Relaxed surfaces of KAu4In6 (P-6m2)

Miller indices refer to the conventional cell with roughly a = 8.2 Å, c = 4.5 Å. A slab's termination, or an adsorbate's site, needn't be the most stable one. Unless it was free, the lattice is the bulk crystal's, which may come from another functional.

A (10-10) slab (8 Au, 12 In and 2 K atoms), relaxed in r2SCAN with the first 8 atoms held:
22
Lattice="4.4787 0 0 0 8.1306 0 0 0 28.2632" pbc="T T F"
Au 2.239 1.581 12.007
Au 2.239 6.55 12.007
In 0 0 12.956
K 0 4.065 13.442
In 2.239 1.676 14.821
In 2.239 6.455 14.821
Au 0 0 15.789
Au 2.239 4.065 16.311
In 2.239 2.375 7.789
In 2.239 5.755 7.789
Au 0 4.065 8.788
Au 2.239 0 9.371
In 0 1.603 10.131
In 0 6.528 10.131
In 2.239 4.065 10.718
In 0 2.444 17.16
In 0 5.686 17.16
In 2.239 0 17.771
Au 2.239 2.535 19.029
Au 2.239 5.596 19.029
In 0 4.065 19.9
K 0 0 20.434

A (10-10) slab (16 Au, 24 In and 4 K atoms), relaxed in r2SCAN with the first 16 atoms held:
44
Lattice="8.1306 0 0 0 8.9574 0 0 0 29.6427" pbc="T T F"
In 4.065 2.239 12.062
In 4.065 6.718 12.062
Au 1.581 2.239 13.387
Au 6.55 2.239 13.387
Au 1.581 6.718 13.387
Au 6.55 6.718 13.387
In 0 0 14.336
In 0 4.479 14.336
K 4.065 0 14.821
K 4.065 4.479 14.821
In 1.676 2.239 16.201
In 6.455 2.239 16.201
In 1.676 6.718 16.201
In 6.455 6.718 16.201
Au 0 0 17.168
Au 0 4.479 17.168
K 0 0 7.916
In 2.433 2.316 9.169
In 5.698 2.316 9.169
In 2.433 6.642 9.169
In 5.698 6.642 9.169
Au 4.065 0 10.115
Au 4.065 4.479 10.163
Au 0 2.223 10.713
Au 0 6.735 10.713
In 1.63 0 11.53
In 6.501 0 11.53
In 1.594 4.479 11.527
In 6.537 4.479 11.527
Au 4.065 2.253 17.603
Au 4.065 6.704 17.603
In 2.449 0 18.513
In 5.681 0 18.513
In 2.411 4.479 18.514
In 5.72 4.479 18.514
In 0 2.1 19.303
In 0 6.857 19.303
Au 2.588 2.257 20.327
Au 5.542 2.257 20.327
Au 2.588 6.7 20.327
Au 5.542 6.7 20.327
In 4.065 0 21.248
In 4.065 4.479 21.264
K 0 4.479 21.899

A (20-21) slab (16 Au, 24 In and 4 K atoms), relaxed in r2SCAN with the first 20 atoms held:
44
Lattice="8.1306 0 0 4.0653 11.3937 0 0 0 25.658" pbc="T T F"
In 8.131 10.508 10.685
In 4.065 7.342 11.089
In 2.389 4.429 11.171
In 5.741 4.429 11.171
K 8.131 7.042 11.47
In 1.612 1.195 11.661
In 6.518 1.195 11.661
Au 5.646 9.689 11.727
Au 10.615 9.689 11.727
Au 8.131 3.508 12.342
Au 4.065 5.592 13.316
In 4.065 2.635 13.453
In 5.741 7.95 13.939
In 10.52 7.95 13.939
In 4.065 10.863 13.857
K 8.131 10.563 14.238
In 6.518 4.716 14.429
In 9.743 4.716 14.429
Au 1.581 1.817 14.494
Au 6.55 1.817 14.494
In 8.138 7.189 7.792
Au 8.139 9.988 7.973
In 2.446 0.939 8.291
In 5.689 0.946 8.304
In 4.084 3.997 8.331
K 8.133 3.591 8.454
In 5.601 9.072 8.795
In 10.671 9.074 8.798
Au 2.359 6.243 9.015
Au 5.788 6.248 9.023
Au 8.134 0.036 9.547
Au 4.068 2.082 10.603
Au 8.131 7.064 14.946
Au 4.059 9.055 16.053
In 4.059 6.137 16.542
In 1.539 0.06 16.793
In 6.587 0.062 16.792
In 8.119 2.892 16.792
Au 6.693 5.347 17.136
Au 9.561 5.337 17.138
In 6.521 8.163 17.197
In 9.736 8.154 17.205
K 4.065 2.688 17.28
Au 8.129 10.441 17.418

A (11-20) slab (12 Au, 18 In and 3 K atoms), relaxed in r2SCAN:
33
Lattice="4.4787 0 0 0 14.0827 0 0 0 27.0426" pbc="T T F"
In 2.239 8.317 7.715
In 0 3.788 7.953
Au 2.239 5.5 8.172
K 0 0.05 9.258
In 2.239 11.185 9.364
Au 2.239 2.902 9.5
In 0 6.603 9.524
Au 0 9.369 9.53
In 0 3.798 11.125
Au 2.239 5.679 11.158
In 2.239 8.459 11.166
In 2.239 1.352 11.814
In 0 10.878 11.911
Au 2.239 12.654 11.879
Au 0 2.371 13.521
In 2.239 4.233 13.521
K 0 7.043 13.521
Au 2.239 9.943 13.521
In 0 13.627 13.521
In 0 10.878 15.132
In 2.239 1.352 15.229
Au 2.239 12.654 15.164
In 0 3.798 15.918
Au 2.239 5.679 15.884
In 2.239 8.459 15.877
Au 2.239 2.902 17.542
In 0 6.603 17.518
Au 0 9.369 17.512
In 2.239 11.185 17.679
K 0 0.05 17.785
Au 2.239 5.5 18.871
In 0 3.788 19.089
In 2.239 8.317 19.328

A (10-11) slab (12 Au, 18 In and 3 K atoms), relaxed in r2SCAN with the first 14 atoms held:
33
Lattice="8.1306 0 0 4.0653 8.345 0 0 0 26.808" pbc="T T F"
Au 8.131 1.185 11.47
In 4.065 5.217 11.559
K 8.131 4.807 11.82
In 8.131 8.337 12.228
Au 5.646 7.22 12.939
Au 10.615 7.22 12.939
Au 4.065 2.827 13.079
In 1.612 1.632 13.839
In 6.518 1.632 13.839
In 2.389 4.845 14.449
In 5.741 4.845 14.449
Au 8.131 3.588 15.249
In 4.065 7.621 15.338
K 8.131 7.211 15.599
K 8.131 2.465 7.931
In 4.065 3.099 8.006
In 8.131 6.249 8.342
Au 5.853 4.9 9.278
Au 10.408 4.9 9.278
Au 4.065 0.534 9.375
In 5.647 7.606 9.994
In 10.614 7.606 9.994
In 2.358 2.451 10.68
In 5.772 2.451 10.68
In 4.065 2.298 16.416
Au 1.486 1.296 16.742
Au 6.644 1.296 16.742
Au 4.065 5.212 16.813
In 6.509 4.017 17.638
In 9.752 4.017 17.638
In 5.627 7.333 18.321
In 10.634 7.333 18.321
Au 8.131 6.086 18.559
